Relaxed structures from a DFT study of these cases:
- Sn on In's site with added H near the interface of amorphous Al2O3 on bixbyite In2O3(001)
- Sn on In's site near the interface of amorphous Al2O3 on bixbyite In2O3(001)

They can include metastable forms and reference structures, such as a clean host or a free molecule. Learned potentials proposed many of the starting structures, and made any amorphous part.

A periodic cell (Al44HIn47O138Sn, charge +2), relaxed in r2SCAN:
231
Lattice="10.1571 0 0 0 10.1571 0 0 0 26.5713" pbc="T T T"
O 6.504 4.021 0.125
O 1.973 4.543 0.257
O 3.884 9.473 0.347
In 2.682 7.765 0.911
In 0.083 4.976 1.024
In 0.215 9.828 1.04
In 7.883 2.691 1.098
In 7.592 7.753 1.115
In 5.3 0.574 1.232
In 2.708 2.795 1.196
In 5.326 5.424 1.206
O 9.318 1.231 2.105
O 1.189 6.428 2.128
O 6.311 9.097 2.14
O 4.202 4.035 2.224
O 3.995 6.79 2.315
O 1.715 9.159 2.405
O 3.67 1.339 2.54
O 8.755 4.128 2.47
O 6.776 6.329 2.505
O 9.064 8.653 2.468
O 6.515 1.735 2.636
O 1.389 3.616 2.671
In 7.829 0.113 3.308
In 2.647 5.242 3.272
In 9.981 2.669 3.638
In 5.502 7.746 3.619
In 0.479 7.753 3.614
In 4.912 2.676 3.733
In 2.668 0.145 3.946
In 7.783 5.207 4.01
O 4.008 8.721 4.747
O 1.354 1.694 4.808
O 6.432 3.673 4.829
O 9.107 6.783 4.783
O 8.749 1.255 4.897
O 3.642 4.138 4.898
O 1.734 6.345 4.871
O 6.793 9.18 4.871
O 6.3 6.428 5.217
O 1.259 9.093 5.206
O 4.106 1.345 5.293
O 9.201 4.01 5.257
In 0.189 0.488 6.167
In 2.661 2.71 6.189
In 7.775 2.698 6.193
In 5.196 4.897 6.199
In 0.163 5.572 6.182
In 7.743 7.721 6.15
In 2.681 7.765 6.186
In 5.217 9.95 6.157
O 9.162 9.121 7.13
O 6.408 1.295 7.201
O 1.233 4.03 7.213
O 4.104 6.437 7.197
O 8.725 6.358 7.542
O 3.68 9.201 7.55
O 1.684 1.275 7.575
O 6.779 4.091 7.557
O 1.337 6.815 7.629
O 9.058 1.649 7.726
O 3.987 3.664 7.659
O 6.466 8.77 7.668
Sn 7.824 0.081 8.259
In 2.659 5.247 8.422
In 0.495 2.696 8.78
In 5.512 2.755 8.752
In 9.962 7.744 8.754
In 4.848 7.766 8.755
In 2.666 0.162 9.091
In 7.768 5.227 9.075
H 5.798 0.437 9.411
O 6.581 0.891 9.769
O 6.402 6.786 9.825
O 8.691 9.262 9.831
O 9.084 3.631 9.89
O 1.299 8.764 9.879
O 4.048 1.712 9.958
O 1.691 4.137 9.977
O 3.617 6.377 9.961
O 6.367 3.985 10.297
O 9.171 6.439 10.316
O 4.069 9.152 10.321
O 1.27 1.369 10.354
In 2.67 2.715 11.348
In 0.141 4.9 11.313
In 5.231 5.601 11.295
In 2.651 7.809 11.306
In 7.695 7.784 11.277
In 0.126 10.022 11.31
In 7.788 2.818 11.408
In 4.988 0.46 11.571
O 4.136 4.036 12.171
O 1.216 6.45 12.335
O 6.259 9.114 12.251
O 9.139 1.397 12.353
O 6.372 1.802 12.556
O 6.793 6.345 12.594
O 9.082 8.778 12.573
O 1.341 3.667 12.744
O 8.77 4.175 12.675
O 4.018 6.878 12.676
O 1.679 9.214 12.654
O 3.556 1.341 12.9
In 7.662 0.125 13.441
In 2.711 5.295 13.404
In 0.388 7.762 13.808
In 4.911 2.769 13.899
In 10.005 2.753 13.966
In 5.497 7.724 13.967
In 7.863 5.339 14.197
In 2.52 0.059 14.345
O 3.783 4.253 14.81
O 8.906 7.024 14.858
O 6.976 8.954 14.884
O 4.158 9.053 14.976
O 5.811 1.226 15.149
O 1.047 1.435 15.1
O 6.7 3.571 15.076
O 8.671 1.136 15.177
O 2.133 6.316 15.245
O 6.085 6.126 15.257
O 9.322 4.182 15.353
O 1.068 8.939 15.433
Al 7.243 2.002 15.786
Al 8.004 8.097 15.974
Al 4.785 0.139 16.08
Al 10.123 0.193 16.12
O 3.344 1.172 16.242
Al 6.04 4.735 16.293
Al 3.051 4.924 16.301
O 1.586 3.877 16.408
Al 1.672 7.28 16.703
Al 1.919 2.104 16.754
Al 0.039 4.769 16.755
O 9.125 9.086 16.946
O 4.625 4.082 17.113
O 0.099 6.506 17.196
O 7.481 4.861 17.397
O 7.063 7.585 17.354
O 0.631 1.089 17.547
O 7.29 2.063 17.54
O 2.853 6.116 17.646
O 5.594 9.894 17.56
O 1.459 8.508 18.017
O 9.77 3.93 18.341
Al 8.006 3.445 18.442
Al 7.595 6.309 18.413
Al 9.861 8.147 18.383
O 2.451 2.793 18.468
Al 4.176 3.205 18.575
Al 5.861 8.294 18.575
Al 6.508 0.812 18.713
O 4.143 8.011 18.962
Al 0.757 0.711 19.293
O 5.006 1.806 19.367
Al 1.103 3.588 19.389
Al 3.412 6.25 19.4
O 6.197 6.588 19.389
Al 2.596 8.721 19.353
O 8.901 6.955 19.454
O 6.818 9.407 19.596
O 9.744 9.539 19.622
O 6.921 3.918 19.718
O 4.288 4.575 19.658
O 2.459 0.273 19.762
O 7.718 1.461 20.006
O 0.31 2.193 20.192
O 1.893 4.845 20.325
O 2.11 7.31 20.278
Al 5.945 5.319 20.604
Al 8.232 9.845 20.662
Al 3.943 1.016 20.774
Al 6.502 2.572 20.915
O 4.301 6.283 21.208
Al 8.573 6.791 21.262
Al 3.685 4.247 21.429
O 3.111 2.477 21.517
Al 9.293 2.281 21.595
Al 1.666 6.176 21.638
O 5.555 1.225 21.725
O 7.312 5.686 21.737
O 5.452 3.949 21.79
O 7.903 8.379 21.797
O 3.748 9.502 21.768
O 9.166 0.547 22.02
O 10.059 6.123 22.006
O 7.777 2.962 22.095
Al 4.003 7.732 22.197
O 0.176 3.397 22.534
Al 1.856 2.857 22.838
O 2.541 4.678 22.759
O 2.405 7.362 22.849
O 1.495 0.975 22.945
Al 6.943 4.24 23.079
Al 2.94 0.001 23.197
Al 6.953 8.298 23.339
Al 0.01 0.075 23.393
Al 9.96 4.966 23.406
Al 5.741 1.187 23.471
O 5.229 7.745 23.494
O 0.12 8.572 23.949
O 6.908 10.022 23.98
O 4.118 0.925 24.118
O 6.181 2.728 24.161
O 8.437 4.67 24.17
O 6.125 5.39 24.169
O 7.958 7.375 24.433
Al 1.762 7.709 24.522
O 1.698 3.134 24.623
O 0.856 5.883 24.569
O 2.505 9.354 24.655
O 9.503 1.05 24.783
Al 4.846 6.381 24.879
Al 2.353 4.871 25.123
Al 7.498 5.795 25.25
Al 7.935 0.35 25.368
O 4.14 4.604 25.369
O 3.146 6.821 25.429
Al 9.46 7.768 25.382
Al 0.485 2.241 25.565
Al 5.292 3.273 25.571
Al 3.245 0.471 25.741
O 6.036 6.752 26.285
O 0.882 8.078 26.327
O 8.619 9.144 26.306
O 4.241 2.006 26.432
O 1.605 1.165 26.536
O 6.962 1.163 26.527
O 8.798 6.337 26.539
O 9.611 3.213 26.56

A periodic cell (Al44HIn47O138Sn, charge +2), relaxed in r2SCAN:
231
Lattice="10.1571 0 0 0 10.1571 0 0 0 26.5713" pbc="T T T"
O 9.595 3.161 0.016
O 6.559 3.99 0.137
O 1.966 4.558 0.209
O 3.861 9.411 0.339
In 2.641 7.709 0.886
In 0.08 4.952 0.986
In 0.192 9.789 1.048
In 7.874 2.661 1.136
In 5.26 5.367 1.123
In 7.568 7.713 1.111
In 5.26 0.53 1.246
In 2.705 2.8 1.152
O 9.302 1.2 2.139
O 1.157 6.397 2.132
O 6.288 9.062 2.146
O 4.191 4 2.237
O 3.962 6.74 2.271
O 1.685 9.118 2.407
O 3.637 1.318 2.531
O 8.753 4.118 2.484
O 6.731 6.274 2.479
O 9.033 8.623 2.47
O 1.386 3.587 2.644
O 6.485 1.701 2.652
In 7.805 0.093 3.312
In 2.629 5.211 3.268
In 9.976 2.667 3.633
In 0.457 7.727 3.615
In 5.47 7.674 3.577
In 4.89 2.653 3.74
In 2.604 0.143 3.926
In 7.77 5.219 4.003
O 3.951 8.654 4.678
O 1.309 1.688 4.83
O 9.085 6.8 4.808
O 8.68 1.271 4.925
O 6.426 3.647 4.864
O 3.633 4.114 4.913
O 1.721 6.328 4.869
O 6.774 9.15 4.864
O 9.221 4.041 5.242
O 6.296 6.422 5.229
O 1.216 9.086 5.217
O 4.061 1.3 5.271
In 5.146 9.837 6.033
In 0.126 0.477 6.184
In 2.652 2.695 6.212
In 7.83 2.787 6.21
In 5.185 4.889 6.219
In 0.16 5.587 6.2
In 7.736 7.748 6.192
In 2.65 7.751 6.189
O 1.231 4.032 7.218
O 4.105 6.457 7.202
O 9.117 9.163 7.225
O 6.069 1.239 7.348
O 3.663 9.214 7.513
O 1.629 1.273 7.582
O 6.793 4.077 7.59
O 8.721 6.375 7.554
O 1.328 6.817 7.643
O 8.945 1.671 7.706
O 3.997 3.684 7.685
O 6.46 8.837 7.693
H 5.471 0.809 7.985
In 2.663 5.258 8.448
Sn 7.781 0.124 8.451
In 0.488 2.711 8.788
In 4.851 7.799 8.768
In 9.962 7.764 8.78
In 5.516 2.9 8.924
In 2.651 0.169 9.091
In 7.782 5.277 9.11
O 6.419 6.851 9.839
O 6.828 1.274 9.855
O 4.032 1.744 9.922
O 9.117 3.682 9.863
O 1.306 8.775 9.887
O 8.701 9.255 9.917
O 1.707 4.137 9.992
O 3.63 6.401 9.971
O 9.193 6.461 10.34
O 4.067 9.178 10.294
O 1.261 1.376 10.352
O 6.412 4.123 10.376
In 7.83 2.731 11.31
In 0.15 4.903 11.333
In 5.245 5.664 11.333
In 2.675 7.839 11.318
In 7.725 7.795 11.329
In 5.156 0.532 11.365
In 2.672 2.701 11.372
In 0.151 10.022 11.354
O 4.137 4.062 12.158
O 6.289 9.157 12.218
O 1.24 6.46 12.338
O 9.189 1.394 12.377
O 6.411 1.837 12.571
O 6.806 6.385 12.635
O 9.113 8.781 12.629
O 8.767 4.149 12.659
O 4.029 6.912 12.699
O 1.704 9.222 12.664
O 3.623 1.334 12.84
O 1.36 3.675 12.767
In 7.671 0.161 13.44
In 2.727 5.301 13.409
In 0.425 7.755 13.839
In 4.94 2.786 13.851
In 9.999 2.768 13.969
In 5.5 7.763 13.984
In 7.888 5.337 14.197
In 2.551 0.113 14.312
O 3.86 4.309 14.819
O 8.934 7.014 14.89
O 6.99 8.976 14.867
O 4.161 9.097 15.006
O 5.828 1.273 15.14
O 1.074 1.471 15.11
O 6.728 3.6 15.07
O 8.689 1.16 15.185
O 2.123 6.343 15.233
O 6.107 6.163 15.274
O 9.366 4.205 15.381
O 1.107 8.973 15.43
Al 7.265 2.034 15.788
Al 8.013 8.113 15.95
Al 4.784 0.217 16.066
Al 10.149 0.217 16.116
O 3.356 1.237 16.278
Al 6.031 4.744 16.272
Al 3.106 4.977 16.305
O 1.642 3.936 16.447
Al 1.735 7.346 16.69
Al 1.921 2.151 16.782
Al 0.084 4.808 16.783
O 9.135 9.099 16.923
O 4.641 4.098 17.151
O 0.184 6.541 17.245
O 7.053 7.639 17.339
O 7.487 4.89 17.379
O 7.33 2.113 17.543
O 5.658 9.995 17.509
O 0.621 1.13 17.555
O 3.041 6.253 17.59
O 1.45 8.586 17.983
Al 9.852 8.147 18.346
Al 8.03 3.502 18.442
O 9.801 3.987 18.392
Al 7.478 6.325 18.39
O 2.427 2.835 18.527
Al 5.879 8.436 18.473
Al 4.155 3.239 18.611
Al 6.532 0.88 18.706
O 4.191 8.229 18.931
O 5.957 6.514 19.228
Al 0.734 0.728 19.297
Al 3.8 6.428 19.305
Al 2.588 8.775 19.297
O 5.004 1.83 19.376
O 8.785 6.98 19.423
Al 1.104 3.601 19.497
O 6.835 9.437 19.562
O 9.739 9.53 19.626
O 6.904 3.941 19.703
O 4.207 4.598 19.715
O 2.432 0.297 19.778
O 7.708 1.477 20.012
O 2.194 7.263 20.101
O 0.279 2.191 20.222
Al 5.904 5.3 20.606
O 1.829 4.73 20.654
Al 8.221 9.881 20.657
Al 3.941 1.02 20.776
Al 6.506 2.581 20.916
O 4.388 6.367 21.192
Al 8.504 6.838 21.234
Al 1.551 6.332 21.437
O 3.098 2.437 21.54
Al 3.63 4.229 21.511
O 5.563 1.219 21.728
Al 9.331 2.301 21.661
O 7.258 5.734 21.693
O 5.447 3.939 21.785
O 7.857 8.419 21.79
O 3.736 9.494 21.767
O 10.001 6.181 21.946
O 9.148 0.56 22.038
O 7.798 3.002 22.081
Al 4.005 7.737 22.213
O 0.235 3.405 22.601
O 2.36 7.307 22.739
Al 1.917 2.81 22.948
O 1.471 0.945 22.964
Al 6.911 4.235 23.074
O 2.837 4.463 23.109
Al 2.923 10.147 23.186
Al 6.928 8.312 23.343
Al 10.143 0.052 23.401
Al 9.947 4.993 23.363
Al 5.713 1.179 23.474
O 5.21 7.76 23.525
O 0.108 8.541 23.929
O 6.88 10.022 23.996
O 4.089 0.911 24.121
O 8.419 4.694 24.125
O 6.168 2.719 24.162
O 6.094 5.383 24.158
O 7.943 7.378 24.416
O 0.873 5.852 24.5
Al 1.744 7.635 24.458
O 2.513 9.279 24.614
O 1.71 3.009 24.725
O 9.473 1.011 24.796
Al 4.857 6.396 24.887
Al 2.431 4.794 25.034
Al 7.488 5.793 25.231
O 3.142 6.766 25.336
Al 7.904 0.33 25.387
Al 9.446 7.758 25.375
Al 0.457 2.171 25.605
Al 5.334 3.217 25.623
O 4.225 4.605 25.611
Al 3.215 0.409 25.736
O 6.054 6.754 26.277
O 0.871 8.037 26.306
O 8.603 9.121 26.314
O 4.235 1.95 26.437
O 6.932 1.144 26.546
O 8.794 6.318 26.514
O 1.576 1.078 26.563

A periodic cell (Al44HIn47O138Sn, charge +2), relaxed in r2SCAN:
231
Lattice="10.1571 0 0 0 10.1571 0 0 0 26.5713" pbc="T T T"
O 6.5 4.038 0.128
O 1.976 4.556 0.265
O 3.882 9.493 0.354
In 2.684 7.784 0.919
In 0.086 4.993 1.032
In 0.217 9.845 1.041
In 7.885 2.712 1.1
In 7.591 7.774 1.115
In 5.298 0.596 1.237
In 2.712 2.808 1.203
In 5.336 5.446 1.222
O 9.322 1.252 2.102
O 1.191 6.449 2.136
O 6.31 9.118 2.142
O 4.204 4.056 2.226
O 3.999 6.812 2.326
O 1.714 9.182 2.417
O 8.756 4.153 2.475
O 6.781 6.357 2.514
O 9.063 8.674 2.467
O 3.671 1.36 2.552
O 6.514 1.759 2.635
O 1.395 3.636 2.673
In 7.828 0.137 3.301
In 2.65 5.262 3.277
In 9.991 2.692 3.638
In 0.476 7.777 3.62
In 5.502 7.778 3.63
In 4.917 2.702 3.74
In 2.656 0.174 3.964
In 7.798 5.25 4.021
O 1.351 1.721 4.831
O 6.441 3.711 4.822
O 9.106 6.83 4.806
O 4.003 8.751 4.758
O 8.747 1.287 4.877
O 3.648 4.164 4.904
O 1.732 6.365 4.874
O 6.786 9.221 4.875
O 6.309 6.479 5.23
O 1.238 9.115 5.225
O 4.105 1.371 5.303
O 9.225 4.047 5.253
In 0.144 0.51 6.177
In 2.681 2.734 6.208
In 7.798 2.729 6.174
In 5.204 4.943 6.194
In 0.167 5.605 6.196
In 2.676 7.777 6.185
In 7.741 7.794 6.176
In 5.218 9.984 6.171
O 6.407 1.346 7.188
O 1.262 4.062 7.225
O 4.106 6.47 7.207
O 9.107 9.195 7.2
O 6.848 4.178 7.512
O 8.72 6.405 7.543
O 3.649 9.215 7.55
O 1.653 1.289 7.572
O 1.332 6.843 7.649
O 9.053 1.696 7.721
O 4.041 3.701 7.67
O 6.438 8.846 7.704
Sn 7.749 0.189 8.389
In 2.678 5.262 8.439
In 5.672 2.833 8.693
In 9.914 7.773 8.747
In 0.499 2.722 8.77
In 4.851 7.805 8.767
In 2.495 0.046 9.038
In 7.78 5.28 9.088
H 4.646 0.835 9.266
O 4.13 1.575 9.63
O 6.4 6.832 9.834
O 6.789 1.247 9.875
O 9.115 3.675 9.867
O 1.248 8.722 9.92
O 8.666 9.275 9.883
O 1.728 4.103 10.004
O 3.615 6.41 9.969
O 6.378 4.067 10.29
O 9.177 6.455 10.331
O 4.031 9.2 10.322
O 1.308 1.345 10.363
In 7.782 2.708 11.283
In 0.112 4.888 11.325
In 5.227 5.6 11.287
In 2.663 7.813 11.335
In 7.708 7.774 11.3
In 0.11 10.002 11.346
In 2.591 2.684 11.432
In 5.152 0.466 11.469
O 4.112 3.992 12.12
O 1.215 6.433 12.336
O 6.285 9.096 12.256
O 9.159 1.368 12.363
O 6.394 1.8 12.597
O 8.723 4.11 12.637
O 6.781 6.338 12.601
O 9.086 8.755 12.617
O 4.021 6.854 12.685
O 1.675 9.195 12.666
O 3.603 1.298 12.788
O 1.305 3.667 12.782
In 2.705 5.28 13.399
In 7.673 0.112 13.467
In 0.39 7.727 13.831
In 4.922 2.741 13.88
In 9.954 2.726 13.963
In 5.502 7.707 13.975
In 7.85 5.301 14.169
In 2.535 0.05 14.323
O 3.774 4.216 14.787
O 8.894 6.985 14.858
O 6.974 8.936 14.896
O 4.159 9.041 14.97
O 1.046 1.412 15.075
O 6.694 3.556 15.084
O 8.668 1.127 15.191
O 5.807 1.21 15.158
O 2.138 6.302 15.236
O 9.312 4.17 15.344
O 6.077 6.108 15.256
O 1.087 8.915 15.438
Al 7.235 1.99 15.795
Al 8.005 8.068 15.974
Al 4.782 0.122 16.082
Al 10.135 0.171 16.115
O 3.34 1.161 16.215
Al 6.045 4.725 16.298
Al 3.052 4.907 16.289
O 1.582 3.865 16.393
Al 1.918 2.095 16.736
Al 0.035 4.76 16.741
Al 1.677 7.272 16.699
O 9.132 9.065 16.936
O 4.62 4.072 17.103
O 0.102 6.495 17.187
O 7.481 4.854 17.403
O 7.062 7.574 17.358
O 0.638 1.077 17.535
O 7.285 2.055 17.548
O 2.849 6.1 17.637
O 5.583 9.884 17.568
O 1.464 8.495 18.019
O 9.77 3.92 18.329
Al 8.007 3.438 18.445
Al 7.601 6.302 18.42
Al 9.867 8.139 18.383
O 2.453 2.785 18.454
Al 4.175 3.2 18.571
Al 5.86 8.282 18.584
Al 6.502 0.805 18.718
O 4.141 7.989 18.962
Al 0.762 0.708 19.286
O 5.005 1.802 19.366
Al 1.105 3.588 19.373
Al 3.376 6.224 19.401
O 6.212 6.59 19.404
Al 2.603 8.716 19.353
O 8.911 6.949 19.455
O 6.819 9.403 19.597
O 9.745 9.539 19.614
O 6.928 3.916 19.724
O 4.294 4.568 19.656
O 2.464 0.27 19.757
O 7.719 1.458 20.011
O 0.314 2.193 20.183
O 1.895 4.867 20.284
O 2.109 7.319 20.291
Al 5.949 5.32 20.609
Al 8.237 9.842 20.661
Al 3.944 1.016 20.774
Al 6.506 2.572 20.921
O 4.298 6.272 21.213
Al 8.578 6.79 21.265
Al 3.699 4.248 21.429
O 3.112 2.482 21.512
Al 9.294 2.28 21.588
Al 1.671 6.174 21.642
O 5.554 1.228 21.727
O 7.318 5.684 21.744
O 5.459 3.949 21.795
O 7.907 8.38 21.798
O 3.75 9.505 21.77
O 9.175 0.547 22.017
O 10.064 6.124 22.008
O 7.78 2.958 22.102
Al 4.004 7.73 22.194
O 0.174 3.4 22.524
O 2.526 4.685 22.728
Al 1.854 2.864 22.831
O 1.501 0.983 22.947
O 2.411 7.364 22.857
Al 6.952 4.244 23.084
Al 2.945 0.005 23.2
Al 6.956 8.304 23.34
Al 0.014 0.084 23.395
Al 9.967 4.967 23.408
Al 5.743 1.195 23.474
O 5.232 7.747 23.491
O 0.124 8.581 23.953
O 6.911 10.03 23.982
O 4.12 0.935 24.12
O 6.185 2.735 24.166
O 8.445 4.675 24.175
O 6.132 5.394 24.175
O 7.961 7.384 24.436
Al 1.767 7.718 24.527
O 1.691 3.154 24.617
O 0.862 5.891 24.571
O 2.508 9.363 24.66
O 9.505 1.063 24.782
Al 4.847 6.387 24.88
Al 2.349 4.884 25.136
O 4.133 4.612 25.344
Al 7.504 5.803 25.254
Al 7.936 0.365 25.369
O 3.149 6.834 25.442
Al 9.462 7.781 25.386
Al 0.484 2.257 25.565
Al 5.292 3.29 25.569
Al 3.245 0.485 25.742
O 6.036 6.763 26.289
O 0.884 8.092 26.333
O 8.62 9.158 26.306
O 4.241 2.024 26.433
O 1.606 1.182 26.534
O 6.966 1.177 26.532
O 8.8 6.352 26.544
O 9.613 3.231 26.562

A periodic cell (Al44HIn47O138Sn, charge +2), relaxed in r2SCAN:
231
Lattice="10.1571 0 0 0 10.1571 0 0 0 26.5713" pbc="T T T"
O 6.493 4.039 0.122
O 1.966 4.558 0.26
O 3.874 9.49 0.349
In 2.675 7.783 0.913
In 0.076 4.992 1.03
In 0.204 9.845 1.035
In 7.874 2.71 1.095
In 7.58 7.775 1.108
In 5.288 0.594 1.231
In 2.699 2.809 1.196
In 5.322 5.444 1.212
O 9.309 1.251 2.099
O 1.18 6.447 2.133
O 6.299 9.117 2.137
O 4.191 4.055 2.219
O 3.988 6.809 2.318
O 1.701 9.181 2.407
O 3.656 1.359 2.537
O 8.743 4.153 2.467
O 6.768 6.356 2.505
O 9.05 8.674 2.464
O 6.501 1.759 2.63
O 1.381 3.635 2.67
In 7.816 0.138 3.302
In 2.64 5.261 3.275
In 9.972 2.691 3.634
In 0.465 7.778 3.614
In 5.492 7.77 3.623
In 4.901 2.7 3.729
In 2.639 0.174 3.947
In 7.781 5.253 4.01
O 3.981 8.739 4.737
O 1.333 1.718 4.82
O 6.423 3.716 4.806
O 9.096 6.833 4.804
O 8.729 1.289 4.883
O 3.638 4.164 4.9
O 1.719 6.366 4.871
O 6.772 9.215 4.867
O 9.201 4.055 5.24
O 6.299 6.468 5.231
O 1.223 9.114 5.217
O 4.077 1.363 5.276
In 5.17 9.967 6.146
In 0.154 0.516 6.18
In 2.661 2.732 6.192
In 7.769 2.754 6.165
In 5.199 4.919 6.208
In 0.155 5.6 6.184
In 2.661 7.78 6.181
In 7.732 7.788 6.165
O 6.348 1.356 7.134
O 1.237 4.059 7.203
O 4.093 6.457 7.199
O 9.105 9.214 7.216
O 6.788 4.122 7.546
O 3.624 9.213 7.538
O 1.668 1.3 7.582
O 8.708 6.402 7.552
O 1.337 6.83 7.645
O 9.047 1.716 7.685
O 4.008 3.667 7.661
O 6.407 8.834 7.654
Sn 7.692 0.255 8.253
In 2.673 5.239 8.419
In 0.499 2.724 8.769
In 5.551 2.735 8.768
In 9.955 7.727 8.754
In 4.817 7.797 8.755
In 2.651 0.18 9.086
In 7.755 5.244 9.084
H 7.534 8.317 9.31
O 8.225 8.921 9.679
O 6.875 1.242 9.833
O 6.414 6.851 9.835
O 4.056 1.709 9.92
O 9.11 3.669 9.859
O 1.163 8.821 9.932
O 1.719 4.127 9.979
O 3.606 6.387 9.957
O 6.361 4.057 10.293
O 4.008 9.144 10.311
O 1.278 1.382 10.365
O 9.175 6.428 10.354
In 5.16 0.482 11.348
In 2.71 2.692 11.348
In 7.788 2.721 11.28
In 0.14 4.859 11.318
In 5.215 5.597 11.274
In 2.649 7.793 11.308
In 7.738 7.654 11.487
In 0.277 10.077 11.493
O 4.145 4.024 12.168
O 6.284 9.095 12.229
O 1.227 6.425 12.326
O 9.169 1.37 12.369
O 6.404 1.79 12.567
O 8.747 4.108 12.646
O 9.148 8.78 12.576
O 1.352 3.637 12.742
O 6.742 6.264 12.653
O 4.018 6.864 12.678
O 1.748 9.164 12.711
O 3.623 1.286 12.836
In 7.641 0.131 13.445
In 2.723 5.259 13.391
In 4.923 2.723 13.871
In 0.442 7.696 13.856
In 9.997 2.735 13.952
In 5.468 7.704 14
In 7.858 5.265 14.205
In 2.583 0.072 14.346
O 3.794 4.226 14.805
O 8.896 6.987 14.819
O 6.987 8.917 14.861
O 4.159 9.02 15.038
O 1.062 1.414 15.08
O 6.694 3.548 15.092
O 8.679 1.121 15.179
O 5.828 1.194 15.156
O 2.111 6.309 15.219
O 6.085 6.114 15.282
O 9.326 4.154 15.354
O 1.103 8.923 15.444
Al 7.252 1.983 15.796
Al 8.012 8.063 15.958
Al 4.796 0.129 16.103
Al 10.139 0.173 16.105
O 3.36 1.174 16.24
Al 6.034 4.717 16.302
Al 3.057 4.906 16.291
O 1.59 3.866 16.4
Al 1.923 2.095 16.746
Al 0.045 4.759 16.749
Al 1.679 7.282 16.694
O 9.136 9.063 16.921
O 4.618 4.068 17.117
O 0.1 6.499 17.176
O 7.482 4.851 17.399
O 7.077 7.583 17.356
O 0.638 1.076 17.534
O 7.298 2.051 17.549
O 2.854 6.111 17.625
O 5.601 9.886 17.579
O 1.462 8.495 18.023
O 9.772 3.924 18.334
Al 8.009 3.439 18.444
Al 7.604 6.302 18.411
Al 9.862 8.143 18.376
O 2.45 2.783 18.464
Al 4.173 3.195 18.578
Al 5.868 8.283 18.584
Al 6.513 0.806 18.726
O 4.146 7.993 18.959
Al 0.761 0.706 19.284
O 5.008 1.8 19.37
Al 1.104 3.585 19.382
Al 3.385 6.229 19.396
O 6.212 6.586 19.394
Al 2.605 8.717 19.352
O 8.912 6.948 19.451
O 6.823 9.401 19.606
O 9.742 9.539 19.61
O 6.926 3.912 19.722
O 4.291 4.57 19.657
O 2.463 0.27 19.756
O 7.722 1.458 20.018
O 0.311 2.189 20.183
O 1.893 4.865 20.287
O 2.115 7.317 20.288
Al 5.949 5.319 20.605
Al 8.239 9.839 20.665
Al 3.943 1.015 20.774
Al 6.503 2.572 20.922
O 4.303 6.274 21.21
Al 8.577 6.788 21.26
Al 3.697 4.25 21.43
O 3.11 2.483 21.511
Al 9.288 2.277 21.585
Al 1.669 6.174 21.639
O 5.551 1.227 21.728
O 7.317 5.683 21.739
O 5.457 3.949 21.792
O 7.909 8.376 21.799
O 3.747 9.505 21.767
O 9.173 0.545 22.018
O 10.062 6.123 22.004
O 7.776 2.957 22.103
Al 4.001 7.73 22.19
O 0.171 3.4 22.519
O 2.526 4.685 22.73
Al 1.85 2.864 22.828
O 1.498 0.983 22.945
O 2.407 7.364 22.852
Al 6.947 4.243 23.082
Al 2.94 0.004 23.197
Al 6.953 8.302 23.338
Al 0.012 0.083 23.396
Al 9.961 4.966 23.404
Al 5.738 1.193 23.473
O 5.228 7.748 23.489
O 0.118 8.579 23.949
O 6.906 10.028 23.978
O 4.115 0.931 24.118
O 6.178 2.734 24.163
O 8.439 4.674 24.173
O 6.125 5.394 24.171
O 7.955 7.381 24.434
Al 1.76 7.717 24.522
O 1.684 3.154 24.614
O 0.855 5.892 24.566
O 2.499 9.363 24.656
O 9.5 1.062 24.78
Al 4.842 6.388 24.875
Al 2.343 4.886 25.131
O 4.127 4.613 25.346
Al 7.497 5.801 25.252
Al 7.93 0.364 25.365
O 3.142 6.833 25.434
Al 9.456 7.777 25.382
Al 0.476 2.258 25.561
Al 5.284 3.288 25.565
Al 3.236 0.484 25.739
O 6.028 6.764 26.284
O 0.876 8.09 26.329
O 8.614 9.157 26.301
O 4.232 2.023 26.428
O 1.597 1.181 26.53
O 6.957 1.175 26.526
O 8.792 6.35 26.541
O 9.604 3.229 26.559
